Relaxed structures from a DFT study of these cases:
- HfI4 adsorbed on a full inhibitor layer of trimethoxy(propyl)silane (bound by Si(nPr)(OMe)3 + H* → SiC5H13O2* + CH4O; 2.5 per nm²) on amorphous HfO2 with 6.7 OH per nm²
- the reaction O-H* + HfI4 → O-HfI3* + HI at a full inhibitor layer of trimethoxy(propyl)silane (bound by Si(nPr)(OMe)3 + H* → SiC5H13O2* + CH4O; 2.5 per nm²) on amorphous HfO2 with 6.7 OH per nm²
- HfI4 adsorbed on a full inhibitor layer of trimethoxy(propyl)silane (bound by Si(nPr)(OMe)3 + H* → SiC5H13O2* + CH4O; 2.5 per nm²), less one molecule per cell, on amorphous HfO2 with 6.7 OH per nm²
- the reaction O-H* + HfI4 → O-HfI3* + HI at a full inhibitor layer of trimethoxy(propyl)silane (bound by Si(nPr)(OMe)3 + H* → SiC5H13O2* + CH4O; 2.5 per nm²), less one molecule per cell, on amorphous HfO2 with 6.7 OH per nm²

They can include metastable forms and reference structures, such as a clean host or a free molecule. Learned potentials proposed many of the starting structures, and made any amorphous part.

A slab (C15H50Hf29I4O69Si3), relaxed in r2SCAN+rVV10 with the first 49 atoms held:
170
Lattice="11.0452 0 0 -0.3012 10.8186 0 0 0 35" pbc="T T F"
H 3.936 6.808 6
O 4.147 7.473 6.655
H 0.503 1.544 7.021
H 2.618 3.776 7.005
O 1.034 0.885 7.479
O 1.971 3.436 7.627
H 6.892 8.544 7.691
O 1.544 9.102 7.869
O 9.528 8.735 8.066
Hf 3.057 7.979 8.209
H 4.377 10.627 8.22
O 2.018 6.307 8.3
O 4.565 9.685 8.311
O 6.901 8.257 8.61
Hf -0.088 9.996 8.559
O 10.165 4.413 8.75
Hf 2.333 1.742 8.914
O 4.261 1.958 8.916
Hf 1.026 4.792 8.981
H 6.879 6.044 8.958
O 9.872 0.572 9.287
O 6.962 5.309 9.578
O 7.571 2.533 9.751
Hf 8.725 8.243 9.782
O 1.72 0.124 9.932
Hf 5.617 9.168 10.042
O 1.548 3.061 10.13
Hf 8.717 4.309 10.109
O 3.958 7.954 10.117
Hf 5.618 2.347 10.356
O 9.403 6.454 10.389
O 10.53 9.066 10.431
O 5.564 0.263 10.567
Hf 8.797 1.012 10.78
O 7.66 9.826 10.836
O 0.983 5.385 10.872
O 5.046 4.194 10.951
O 6.887 7.56 10.973
O 9.74 2.813 11.216
Hf 6.206 5.764 11.69
O 1.466 8.172 11.661
Hf 0.733 10.249 11.7
Hf -0.152 6.857 11.828
Hf 0.517 3.438 11.92
O 7.726 4.499 11.956
O 4.279 2.079 12.061
O 6.846 1.814 12.203
Hf 3.387 7.977 12.179
O 5.192 9.052 12.168
O 9.954 0.164 12.269
O 0.98 1.473 12.339
O 4.171 6.112 12.333
O 10.29 5.027 12.58
O 2.81 10.176 12.556
Hf 5.162 0.308 12.651
Hf 4.004 4.005 12.731
Hf 7.384 8.689 12.747
O 9.41 8.102 12.764
O 2.085 3.809 13.188
O 6.787 6.865 13.482
O 6.68 10.451 13.497
Hf 7.464 3.125 13.639
O 5.733 4.212 13.605
O 0.459 9.915 13.723
O 0.386 6.86 13.886
Hf 10.795 1.073 13.994
O -0.071 3.158 14.244
O 3.017 8.105 14.229
O 8.86 1.733 14.258
O 4.404 0.274 14.543
Hf 10.202 5.151 14.56
Hf 10.161 8.599 14.718
Hf 2.27 10.092 14.715
O 8.278 4.675 14.814
H 5.75 4.965 14.807
O 7.976 8.786 14.826
O 3.173 5.127 15.007
Hf 7.92 0.134 15.137
O 1.571 1.228 15.097
O 6.564 1.858 15.14
Hf 1.859 3.349 15.207
Hf 1.923 6.798 15.363
Hf 7.391 6.758 15.45
O 9.648 10.532 15.409
O 3.851 2.823 15.49
O 9.452 6.859 15.574
O 5.814 5.426 15.724
O 0.731 5.064 15.818
O 0.967 8.571 15.833
Hf 4.977 1.303 16.217
O 6.262 7.993 16.628
O 3.053 10.435 16.663
O 6.28 10.635 16.69
Hf 4.237 4.7 16.757
H 6.172 9.638 16.801
H 10.193 3.303 17.009
H 0.054 1.761 17.082
O 3.112 6.564 17.055
H 5.579 7.555 17.15
O 2.372 3.709 17.433
O 5.312 2.999 17.491
H 9.841 5.374 17.541
H 0.103 10.157 17.506
C 10.501 2.477 17.658
O 7.844 5.935 17.735
H 3.32 7.24 17.715
H 9.597 1.962 17.994
H 5.995 3.136 18.166
C 9.206 5.95 18.206
H 9.58 6.975 18.234
O 5.25 5.627 18.328
Si 3.024 10.265 18.252
O 4.484 0.624 18.515
H 0.446 8.778 18.495
C 0.236 9.853 18.545
O 3.603 8.793 18.719
H 9.128 9.738 18.742
O 0.164 2.935 18.798
Si 1.549 3.83 18.822
Si 6.716 5.566 18.932
H 1.521 0.873 19.054
O 1.157 5.411 19.094
C 1.431 10.621 19.126
H 9.267 5.516 19.205
H 6.365 0.414 19.314
C 9.989 10.099 19.311
O 7.013 3.998 19.402
H 7.671 8.429 19.363
H 10.145 0.347 19.495
C 5.371 0.755 19.616
H 5.948 8.418 19.564
H 5.411 1.804 19.913
H 8.935 3.352 19.879
H 4.461 3.947 19.948
H 3.698 7.142 19.911
C 3.324 8.165 19.972
C 6.884 8.184 20.079
H 2.753 2.18 20.199
H 0.155 6.796 20.212
H 2.249 8.143 20.17
H 1.542 10.416 20.201
C 2.469 3.229 20.332
C 7.951 3.491 20.336
C 0.625 5.817 20.337
H 9.987 9.596 20.284
C 6.949 6.687 20.4
H 5.031 0.154 20.465
H 7.592 2.522 20.693
C 3.703 4.043 20.726
H -0.136 5.119 20.715
H 3.458 5.11 20.757
H 3.83 8.682 20.792
H 7.897 6.475 20.912
H 1.408 5.907 21.099
H 6.161 6.424 21.12
H 7.064 10.113 21.085
H 1.745 3.229 21.158
H 8.05 4.155 21.202
C 7.033 9.048 21.326
H 7.957 8.806 21.858
H 4.593 2.574 22.05
H 6.205 8.881 22.022
C 4.299 3.626 22.064
H 5.186 4.216 22.31
I 10.57 1.487 22.562
H 3.576 3.749 22.877
I 10.792 8.031 23.256
I 3.186 10.653 23.388
Hf 0.58 10.472 23.926
I 0.502 0.015 26.533

A slab (C15H50Hf29I4O69Si3), relaxed in r2SCAN+rVV10 with the first 49 atoms held:
170
Lattice="11.0452 0 0 -0.3012 10.8186 0 0 0 35" pbc="T T F"
H 3.936 6.808 6
O 4.147 7.473 6.655
H 0.503 1.544 7.021
H 2.618 3.776 7.005
O 1.034 0.885 7.479
O 1.971 3.436 7.627
H 6.892 8.544 7.691
O 1.544 9.102 7.869
O 9.528 8.735 8.066
Hf 3.057 7.979 8.209
H 4.377 10.627 8.22
O 2.018 6.307 8.3
O 4.565 9.685 8.311
O 6.901 8.257 8.61
Hf -0.088 9.996 8.559
O 10.165 4.413 8.75
Hf 2.333 1.742 8.914
O 4.261 1.958 8.916
Hf 1.026 4.792 8.981
H 6.879 6.044 8.958
O 9.872 0.572 9.287
O 6.962 5.309 9.578
O 7.571 2.533 9.751
Hf 8.725 8.243 9.782
O 1.72 0.124 9.932
Hf 5.617 9.168 10.042
O 1.548 3.061 10.13
Hf 8.717 4.309 10.109
O 3.958 7.954 10.117
Hf 5.618 2.347 10.356
O 9.403 6.454 10.389
O 10.53 9.066 10.431
O 5.564 0.263 10.567
Hf 8.797 1.012 10.78
O 7.66 9.826 10.836
O 0.983 5.385 10.872
O 5.046 4.194 10.951
O 6.887 7.56 10.973
O 9.74 2.813 11.216
Hf 6.206 5.764 11.69
O 1.466 8.172 11.661
Hf 0.733 10.249 11.7
Hf -0.152 6.857 11.828
Hf 0.517 3.438 11.92
O 7.726 4.499 11.956
O 4.279 2.079 12.061
O 6.846 1.814 12.203
Hf 3.387 7.977 12.179
O 5.192 9.052 12.168
O 9.955 0.164 12.269
O 0.981 1.473 12.339
O 4.172 6.113 12.333
O 10.29 5.028 12.579
O 2.81 10.175 12.555
Hf 5.165 0.309 12.651
Hf 4.005 4.004 12.731
Hf 7.385 8.688 12.748
O 9.41 8.103 12.764
O 2.086 3.809 13.187
O 6.786 6.864 13.483
O 6.681 10.451 13.497
Hf 7.465 3.125 13.64
O 5.734 4.211 13.607
O 0.458 9.914 13.724
O 0.386 6.863 13.887
Hf 10.796 1.074 13.996
O -0.071 3.16 14.24
O 3.013 8.106 14.229
O 8.861 1.733 14.26
O 4.402 0.277 14.539
Hf 10.201 5.154 14.558
Hf 10.161 8.598 14.72
Hf 2.271 10.091 14.712
O 8.278 4.673 14.812
H 5.752 4.959 14.81
O 7.975 8.785 14.827
O 3.172 5.128 15.008
Hf 7.921 0.133 15.138
O 1.568 1.229 15.101
O 6.565 1.857 15.142
Hf 1.86 3.349 15.206
Hf 1.923 6.799 15.367
Hf 7.388 6.756 15.45
O 9.648 10.531 15.409
O 3.85 2.822 15.488
O 9.449 6.858 15.572
O 5.818 5.418 15.728
O 0.731 5.067 15.817
O 0.964 8.571 15.841
Hf 4.977 1.299 16.215
O 6.249 7.991 16.62
O 3.066 10.418 16.653
O 6.278 10.632 16.69
Hf 4.236 4.694 16.757
H 6.167 9.635 16.795
H 10.31 3.326 16.9
O 3.124 6.563 17.051
H 5.553 7.557 17.127
H 10.98 1.692 17.167
O 2.368 3.713 17.43
O 5.304 2.989 17.492
H 0.047 10.141 17.538
C 10.463 2.535 17.64
H 9.83 5.341 17.557
O 7.839 5.936 17.731
H 3.302 7.221 17.738
H 9.477 2.192 17.963
H 5.99 3.123 18.165
C 9.203 5.951 18.201
H 9.588 6.972 18.188
Si 3.018 10.252 18.241
O 5.246 5.607 18.338
O 4.474 0.612 18.521
H 0.324 8.831 18.642
C 0.181 9.918 18.598
O 3.594 8.784 18.723
O 0.129 3.002 18.772
Si 1.536 3.859 18.81
H 9.066 10.017 18.84
H 1.56 0.912 18.95
Si 6.718 5.544 18.928
O 1.189 5.454 19.074
C 1.428 10.659 19.097
H 9.261 5.556 19.215
H 6.342 0.335 19.335
O 7.033 3.974 19.377
H 7.807 8.352 19.385
C 9.973 10.322 19.369
H 10.238 0.587 19.502
H 6.075 8.425 19.515
C 5.364 0.731 19.621
H 5.452 1.785 19.886
H 8.965 3.455 19.963
H 4.431 3.891 19.993
H 3.719 7.176 19.975
C 3.38 8.213 20.014
C 6.978 8.15 20.069
H 2.665 2.164 20.17
H 0.199 6.859 20.179
H 1.546 10.532 20.183
C 2.413 3.217 20.328
C 7.94 3.475 20.347
C 0.662 5.878 20.311
H 2.322 8.235 20.286
C 6.958 6.655 20.401
H 9.946 9.872 20.364
H 4.993 0.177 20.487
H 7.648 2.451 20.593
H -0.096 5.188 20.705
C 3.673 3.959 20.776
H 3.958 8.742 20.777
H 3.469 5.031 20.886
H 7.876 6.399 20.946
H 1.672 3.215 21.141
H 1.452 5.971 21.069
H 6.133 6.435 21.095
H 7.219 10.075 21.068
H 7.906 4.071 21.264
C 7.118 9.015 21.315
H 8 8.725 21.892
H 4.457 2.35 22.001
H 6.25 8.902 21.972
C 4.24 3.418 22.083
H 5.166 3.926 22.364
H 3.527 3.543 22.903
I 0.157 8.831 22.989
I 3.993 6.963 23.701
I 0.349 4.59 24.088
Hf 1.436 6.998 24.437
I 1.28 7.667 27.006

A slab (C15H50Hf29I4O69Si3), relaxed in r2SCAN+rVV10 with the first 49 atoms held:
170
Lattice="11.0452 0 0 -0.3012 10.8186 0 0 0 35" pbc="T T F"
H 3.936 6.808 6
O 4.147 7.473 6.655
H 0.503 1.544 7.021
H 2.618 3.776 7.005
O 1.034 0.885 7.479
O 1.971 3.436 7.627
H 6.892 8.544 7.691
O 1.544 9.102 7.869
O 9.528 8.735 8.066
Hf 3.057 7.979 8.209
H 4.377 10.627 8.22
O 2.018 6.307 8.3
O 4.565 9.685 8.311
O 6.901 8.257 8.61
Hf -0.088 9.996 8.559
O 10.165 4.413 8.75
Hf 2.333 1.742 8.914
O 4.261 1.958 8.916
Hf 1.026 4.792 8.981
H 6.879 6.044 8.958
O 9.872 0.572 9.287
O 6.962 5.309 9.578
O 7.571 2.533 9.751
Hf 8.725 8.243 9.782
O 1.72 0.124 9.932
Hf 5.617 9.168 10.042
O 1.548 3.061 10.13
Hf 8.717 4.309 10.109
O 3.958 7.954 10.117
Hf 5.618 2.347 10.356
O 9.403 6.454 10.389
O 10.53 9.066 10.431
O 5.564 0.263 10.567
Hf 8.797 1.012 10.78
O 7.66 9.826 10.836
O 0.983 5.385 10.872
O 5.046 4.194 10.951
O 6.887 7.56 10.973
O 9.74 2.813 11.216
Hf 6.206 5.764 11.69
O 1.466 8.172 11.661
Hf 0.733 10.249 11.7
Hf -0.152 6.857 11.828
Hf 0.517 3.438 11.92
O 7.726 4.499 11.956
O 4.279 2.079 12.061
O 6.846 1.814 12.203
Hf 3.387 7.977 12.179
O 5.192 9.052 12.168
O 9.956 0.166 12.269
O 0.981 1.473 12.34
O 4.173 6.112 12.332
Hf 5.167 0.31 12.649
O 10.291 5.028 12.581
O 2.81 10.174 12.554
Hf 4.005 4.004 12.73
Hf 7.385 8.688 12.748
O 9.409 8.101 12.765
O 2.087 3.812 13.188
O 6.786 6.863 13.482
O 6.681 10.451 13.497
Hf 7.466 3.125 13.64
O 5.733 4.209 13.607
O 0.457 9.913 13.724
O 0.385 6.864 13.89
Hf 10.797 1.074 13.997
O -0.071 3.159 14.24
O 3.008 8.105 14.23
O 8.862 1.733 14.258
O 4.4 0.286 14.534
Hf 10.201 5.155 14.561
Hf 10.16 8.6 14.723
Hf 2.271 10.092 14.707
O 8.277 4.674 14.816
H 5.744 4.961 14.81
O 7.974 8.785 14.827
O 3.168 5.131 15.013
Hf 7.922 0.133 15.137
O 1.57 1.228 15.104
O 6.568 1.859 15.142
Hf 1.86 3.349 15.206
Hf 1.917 6.802 15.373
Hf 7.386 6.755 15.45
O 9.649 10.532 15.412
O 3.851 2.825 15.488
O 9.447 6.858 15.574
O 5.809 5.422 15.727
O 0.728 5.063 15.818
O 0.957 8.574 15.849
Hf 4.98 1.301 16.211
O 6.245 7.99 16.617
O 3.082 10.394 16.64
O 6.28 10.632 16.686
Hf 4.231 4.697 16.76
H 6.168 9.635 16.792
H 10.401 3.147 16.859
O 3.107 6.558 17.065
H 5.545 7.557 17.121
H 10.984 1.513 17.268
O 2.365 3.701 17.43
O 5.308 2.994 17.491
H 9.758 5.158 17.529
C 10.494 2.41 17.663
O 7.834 5.932 17.725
H 3.289 7.214 17.752
H -0.045 9.906 17.756
H 9.48 2.141 17.976
H 9.678 6.83 18.097
H 5.999 3.132 18.157
C 9.206 5.849 18.162
Si 3.024 10.249 18.228
O 5.243 5.616 18.337
O 4.481 0.612 18.494
O 3.575 8.78 18.734
O 0.146 2.929 18.782
Si 1.535 3.814 18.814
C 0.24 9.783 18.804
H 1.504 0.885 18.852
Si 6.715 5.553 18.926
H 0.496 8.72 18.904
O 1.152 5.394 19.1
C 1.456 10.669 19.098
H 9.258 5.49 19.19
H 7.624 8.404 19.291
H 6.329 0.374 19.359
O 7.026 3.984 19.384
H 9.224 9.567 19.462
H 10.183 0.379 19.648
C 5.342 0.769 19.612
H 5.917 8.385 19.573
C 10.12 10.132 19.718
H 5.416 1.831 19.848
H 8.943 3.383 19.938
H 4.429 3.957 19.957
H 3.684 7.2 20.023
C 3.348 8.239 20.036
H 2.751 2.147 20.139
C 6.875 8.166 20.052
H 0.146 6.771 20.227
H 1.653 10.677 20.18
C 2.452 3.185 20.317
C 0.613 5.789 20.343
H 2.287 8.268 20.3
C 7.936 3.487 20.352
C 6.965 6.674 20.391
H 4.951 0.237 20.484
H 7.591 2.501 20.674
C 3.678 3.992 20.748
H 10.893 5.09 20.71
H 3.418 5.052 20.848
H 3.92 8.785 20.792
H 10.363 9.924 20.765
H 7.929 6.478 20.877
H 7.075 10.107 21.035
H 1.723 3.139 21.14
H 1.392 5.869 21.112
H 6.199 6.41 21.135
H 7.975 4.137 21.231
C 7.071 9.043 21.281
H 8.024 8.82 21.768
H 4.597 2.453 21.971
H 6.279 8.868 22.016
C 4.294 3.501 22.052
H 5.18 4.08 22.325
H 3.58 3.57 22.878
I 2.625 0.147 23.238
I 10.593 7.635 23.418
I 3.867 6.946 23.596
Hf 1.879 8.569 24.305
I 1.787 8.785 26.954

A slab (C15H50Hf28O69Si3), relaxed in r2SCAN+rVV10 with the first 49 atoms held:
165
Lattice="11.0452 0 0 -0.3012 10.8186 0 0 0 30" pbc="T T F"
H 3.936 6.808 6
O 4.147 7.473 6.655
H 0.503 1.544 7.021
H 2.618 3.776 7.005
O 1.034 0.885 7.479
O 1.971 3.436 7.627
H 6.892 8.544 7.691
O 1.544 9.102 7.87
O 9.528 8.735 8.066
Hf 3.057 7.979 8.209
H 4.377 10.627 8.22
O 2.018 6.307 8.3
O 4.565 9.685 8.312
O 6.901 8.257 8.61
Hf -0.088 9.996 8.559
O 10.165 4.413 8.75
Hf 2.333 1.742 8.914
O 4.261 1.958 8.916
Hf 1.026 4.792 8.981
H 6.879 6.044 8.958
O 9.872 0.572 9.287
O 6.962 5.309 9.578
O 7.571 2.533 9.751
Hf 8.725 8.243 9.782
O 1.72 0.124 9.932
Hf 5.617 9.168 10.042
O 1.548 3.061 10.13
Hf 8.717 4.309 10.109
O 3.958 7.954 10.117
Hf 5.618 2.347 10.356
O 9.403 6.454 10.389
O 10.53 9.066 10.431
O 5.564 0.263 10.567
Hf 8.797 1.012 10.78
O 7.66 9.826 10.836
O 0.983 5.385 10.872
O 5.046 4.194 10.951
O 6.887 7.56 10.973
O 9.74 2.813 11.216
Hf 6.206 5.764 11.69
O 1.466 8.172 11.661
Hf 0.733 10.249 11.7
Hf -0.152 6.857 11.828
Hf 0.517 3.438 11.92
O 7.726 4.499 11.956
O 4.279 2.079 12.061
O 6.846 1.814 12.203
Hf 3.387 7.977 12.179
O 5.192 9.052 12.168
O 9.958 0.164 12.268
O 0.982 1.475 12.338
O 4.172 6.113 12.333
O 10.293 5.027 12.583
O 2.811 10.176 12.557
Hf 5.163 0.308 12.65
Hf 4.004 4.004 12.729
Hf 7.385 8.688 12.747
O 9.41 8.102 12.764
O 2.085 3.813 13.188
O 6.787 6.865 13.481
O 6.681 10.452 13.495
Hf 7.465 3.126 13.637
O 5.732 4.211 13.605
O 0.46 9.914 13.723
O 0.386 6.863 13.89
Hf 10.799 1.073 13.994
O -0.069 3.157 14.25
O 3.01 8.106 14.231
O 8.863 1.734 14.251
O 4.406 0.281 14.54
Hf 10.202 5.153 14.564
Hf 10.162 8.601 14.721
Hf 2.272 10.096 14.714
O 8.276 4.677 14.813
H 5.746 4.965 14.807
O 7.978 8.787 14.826
O 3.167 5.13 15.012
Hf 7.926 0.135 15.133
O 1.578 1.225 15.097
O 6.57 1.861 15.141
Hf 1.86 3.354 15.208
Hf 1.918 6.803 15.372
Hf 7.39 6.756 15.448
O 9.651 10.536 15.411
O 3.851 2.825 15.494
O 9.451 6.86 15.573
O 5.811 5.425 15.724
O 0.728 5.064 15.824
O 0.961 8.577 15.848
Hf 4.984 1.305 16.213
O 6.265 7.989 16.63
O 3.076 10.415 16.657
O 6.289 10.635 16.685
Hf 4.234 4.7 16.758
H 6.18 9.64 16.798
H 10.149 3.026 16.977
H 0.255 1.667 17.136
O 3.107 6.561 17.064
H 5.576 7.555 17.147
O 2.369 3.717 17.435
O 5.305 2.998 17.493
H 9.752 5.103 17.526
C 10.591 2.306 17.676
O 7.843 5.916 17.718
H 3.328 7.236 17.722
H -0.02 9.995 17.785
H 9.788 1.663 18.047
C 9.216 5.817 18.148
H 9.703 6.787 18.062
H 5.985 3.132 18.172
Si 3.065 10.245 18.243
O 5.246 5.623 18.335
O 4.521 0.607 18.501
H 0.583 8.683 18.747
O 3.641 8.774 18.719
O 0.153 2.949 18.781
Si 1.543 3.833 18.821
C 0.304 9.743 18.798
Si 6.719 5.551 18.919
H 1.548 0.846 19.002
O 1.144 5.407 19.128
H 9.27 5.474 19.182
C 1.51 10.616 19.163
H 6.399 0.443 19.314
H 7.621 8.408 19.266
O 7.007 3.983 19.39
H 9.32 9.384 19.477
C 5.395 0.759 19.609
H 5.925 8.396 19.601
H 8.917 3.272 19.809
C 10.208 9.935 19.784
H 10.24 0.173 19.867
H 5.408 1.808 19.906
H 3.767 7.152 19.95
H 4.446 3.982 20.027
C 3.362 8.164 19.982
C 6.895 8.167 20.048
H 2.786 2.169 20.12
H 2.286 8.112 20.164
H 1.718 10.536 20.24
C 2.463 3.196 20.317
C 7.964 3.472 20.304
H 0.101 6.743 20.271
C 0.588 5.771 20.377
C 6.986 6.674 20.377
H 5.063 0.15 20.454
H 7.579 2.538 20.72
H 10.883 5.049 20.723
C 3.667 4.012 20.791
H 7.957 6.476 20.848
H 3.841 8.714 20.798
H 10.488 9.594 20.785
H 3.398 5.07 20.884
H 7.153 10.098 21.036
H 1.724 3.115 21.127
H 8.132 4.168 21.133
H 6.234 6.41 21.133
H 1.361 5.852 21.15
C 7.131 9.034 21.278
H 8.086 8.787 21.749
H 6.348 8.871 22.024
H 4.524 2.467 22.051
C 4.234 3.519 22.117
H 5.117 4.09 22.416
H 3.493 3.602 22.917

A slab (C15H50Hf28O69Si3), relaxed in r2SCAN+rVV10 with the first 49 atoms held:
165
Lattice="11.0452 0 0 -0.3012 10.8186 0 0 0 30" pbc="T T F"
H 3.936 6.808 6
O 4.147 7.473 6.655
H 0.503 1.544 7.021
H 2.618 3.776 7.005
O 1.034 0.885 7.479
O 1.971 3.436 7.627
H 6.892 8.544 7.691
O 1.544 9.102 7.87
O 9.528 8.735 8.066
Hf 3.057 7.979 8.209
H 4.377 10.627 8.22
O 2.018 6.307 8.3
O 4.565 9.685 8.312
O 6.901 8.257 8.61
Hf -0.088 9.996 8.559
O 10.165 4.413 8.75
Hf 2.333 1.742 8.914
O 4.261 1.958 8.916
Hf 1.026 4.792 8.981
H 6.879 6.044 8.958
O 9.872 0.572 9.287
O 6.962 5.309 9.578
O 7.571 2.533 9.751
Hf 8.725 8.243 9.782
O 1.72 0.124 9.932
Hf 5.617 9.168 10.042
O 1.548 3.061 10.13
Hf 8.717 4.309 10.109
O 3.958 7.954 10.117
Hf 5.618 2.347 10.356
O 9.403 6.454 10.389
O 10.53 9.066 10.431
O 5.564 0.263 10.567
Hf 8.797 1.012 10.78
O 7.66 9.826 10.836
O 0.983 5.385 10.872
O 5.046 4.194 10.951
O 6.887 7.56 10.973
O 9.74 2.813 11.216
Hf 6.206 5.764 11.69
O 1.466 8.172 11.661
Hf 0.733 10.249 11.7
Hf -0.152 6.857 11.828
Hf 0.517 3.438 11.92
O 7.726 4.499 11.956
O 4.279 2.079 12.061
O 6.846 1.814 12.203
Hf 3.387 7.977 12.179
O 5.192 9.052 12.168
O 9.944 0.177 12.273
O 0.97 1.474 12.324
O 4.179 6.111 12.337
Hf 5.168 0.307 12.623
O 10.321 5.018 12.637
O 2.812 10.17 12.552
Hf 3.991 4.018 12.696
O 9.384 8.105 12.736
Hf 7.368 8.688 12.76
O 2.107 3.826 13.217
O 6.761 6.848 13.479
O 6.657 10.459 13.524
Hf 7.435 3.132 13.64
O 5.656 4.126 13.698
O 0.439 9.898 13.701
O 0.362 6.891 13.888
Hf 10.799 1.078 13.998
O 3.029 8.09 14.207
O 8.838 1.744 14.252
O -0.04 3.124 14.303
O 4.368 0.332 14.513
Hf 10.197 5.089 14.644
O 8.22 4.708 14.739
Hf 10.138 8.582 14.689
Hf 2.231 10.081 14.703
O 7.98 8.783 14.82
O 1.656 1.172 15.011
H 5.787 4.743 15.096
Hf 7.932 0.139 15.151
O 6.558 1.895 15.236
O 3.214 5.114 15.214
Hf 1.889 3.297 15.329
Hf 1.905 6.819 15.339
Hf 7.371 6.716 15.437
O 9.651 10.535 15.388
O 9.424 6.841 15.543
O 0.816 5.119 15.757
O 0.954 8.597 15.811
O 5.948 5.209 15.98
O 3.862 2.851 16.1
Hf 4.947 1.187 16.164
O 6.02 8.012 16.304
O 3.117 10.337 16.639
H 7.92 3.598 16.699
H 6.107 9.574 16.663
O 6.263 10.58 16.669
H 5.311 7.641 16.842
Hf 4.196 5.01 17.015
O 9.866 4.069 17.109
O 2.99 6.771 17.122
O 1.276 3.02 17.257
H 8.866 2.256 17.387
C 8.679 3.338 17.431
H 9.892 6.704 17.634
O 7.845 6.5 17.809
H 3.158 7.458 17.787
H 0.458 9.291 17.77
H 10.14 0.363 17.941
Si 0.188 3.882 18.077
Si 2.968 10.425 18.231
H 1.356 0.991 18.313
O 5.223 6.202 18.334
H 9.188 9.604 18.336
O 4.433 0.832 18.392
H 3.173 3.162 18.403
H 8.314 3.595 18.428
C 9.148 6.673 18.416
O 0.728 5.373 18.498
O 3.787 3.879 18.61
C 0.27 9.819 18.708
C 9.895 10.368 18.666
C 1.633 0.104 18.899
O 3.489 9.013 18.893
Si 6.623 6.592 18.971
H 9.17 7.6 18.993
H 9.348 5.839 19.084
H 7.451 8.896 19.205
H 5.73 8.795 19.331
H 10.325 2.028 19.381
H 5.436 2.227 19.508
H 2.339 6.152 19.49
H 0.358 9.068 19.502
H 6.096 0.551 19.592
C 5.194 1.166 19.562
H 9.564 10.741 19.64
C 10.788 2.979 19.656
C 1.359 5.726 19.708
C 6.65 8.323 19.684
H 1.687 0.436 19.943
H 0.7 2.691 20.11
O 7.085 5.478 20.092
H 0.749 6.471 20.233
H 8.975 4.006 20.289
C 3.355 8.687 20.277
H 5.226 4.596 20.431
H 1.518 4.87 20.37
H 3.761 7.685 20.418
H 4.594 0.996 20.458
H 2.307 8.698 20.582
C 9.922 3.667 20.716
C 6.173 4.798 20.941
H 3.924 9.381 20.9
H 10.415 4.575 21.077
H 6.629 3.85 21.238
C 6.781 8.458 21.208
H 8.924 8.768 21.276
H 8.437 7.082 21.48
H 6.54 9.486 21.505
H 9.083 1.86 21.574
H 6.042 7.822 21.708
C 8.173 8.112 21.726
H 5.983 5.381 21.85
C 9.628 2.752 21.9
H 10.553 2.413 22.374
H 9.025 3.255 22.66
H 8.235 8.23 22.81
